Relaxed structures from a DFT study of the aqueous cleavage of the Si-Br bond of SiH3-Br by water (helped by HF); 3 further explicit waters

They can include metastable forms and fragments. Learned potentials proposed many of the starting structures.

The products' complex (1 Br, 1 F, 12 H, 4 O and 1 Si atoms, singlet), relaxed in B3LYP-D4 in a continuum of water:
19
pbc="F F F"
Si -3.092 -0.532 0.32
Br 0.883 -2.09 1.227
O 2.181 -1.233 -1.662
F 1.606 1.026 -2.206
O 0.052 1.745 -0.266
O -1.483 -0.322 -0.078
O 1.449 1.143 1.763
H -3.271 -0.503 1.792
H -3.584 -1.824 -0.212
H -3.805 0.599 -0.313
H 3.144 -1.344 -1.59
H 0.645 1.544 -1.049
H 1.871 0.045 -1.964
H 0.628 1.581 0.585
H -0.644 1.002 -0.246
H 1.815 -1.498 -0.779
H -0.812 -0.946 0.307
H 1.074 1.445 2.606
H 1.343 0.162 1.766

An intermediate (1 Br, 1 F, 12 H, 4 O and 1 Si atoms, singlet), relaxed in B3LYP-D4 in a continuum of water:
19
pbc="F F F"
Si 3.148 -0.639 -0.538
Br 5.9 -1.227 -0.668
O -3.907 1.121 -0.623
F 1.464 -0.276 -0.453
O -0.846 -1.739 0.07
O -1.986 0.391 0.943
O 0.056 1.898 0.557
H 3.325 -0.397 -1.978
H 3.609 0.393 0.404
H 3.066 -2.03 -0.068
H -4.773 1.07 -0.187
H -3.988 0.553 -1.407
H 0.682 1.232 0.205
H -0.691 -2.42 0.744
H 0.04 -1.379 -0.144
H -1.603 -0.506 0.623
H -2.747 0.662 0.319
H 0.466 2.233 1.37
H -1.215 1.06 0.831

The reactants' complex (1 Br, 1 F, 12 H, 4 O and 1 Si atoms, singlet), relaxed in B3LYP-D4 in a continuum of water:
19
pbc="F F F"
Si 2.373 0.034 0.198
Br 4.151 -1.449 0.177
O -1.482 -1.656 1.469
F -1.004 0.986 2.163
O -1.665 -1.528 -1.268
O 0.322 1.661 0.249
O -1.03 1.026 -1.908
H 2.606 0.846 -1.008
H 2.552 0.747 1.473
H 1.203 -0.854 0.135
H -1.305 -0.744 1.782
H -0.695 -2.162 1.724
H -0.458 1.307 1.37
H -2.572 -1.781 -1.497
H -0.463 0.995 -2.694
H -0.191 1.484 -0.603
H 0.554 2.604 0.246
H -1.281 0.081 -1.727
H -1.617 -1.597 -0.281

An intermediate (1 Br, 1 F, 12 H, 4 O and 1 Si atoms, singlet), relaxed in B3LYP-D4 in a continuum of water:
19
pbc="F F F"
Si -0.496 0.829 -1.005
Br -0.168 0.072 -3.588
O 1.542 -2.189 -1.782
F 0.946 -0.263 2.055
O -2.994 1.642 1.763
O 2.448 -1.35 0.577
O -0.627 1.342 0.774
H -1.074 -0.511 -0.83
H 0.962 0.991 -1.011
H -1.363 1.909 -1.496
H 1.061 -1.557 -2.361
H 0.934 -2.937 -1.674
H 1.615 -0.748 1.374
H -2.994 2.128 2.604
H -3.428 0.797 1.964
H 3.189 -0.757 0.37
H 2.059 -1.623 -0.306
H -1.553 1.441 1.194
H -0.06 0.783 1.378
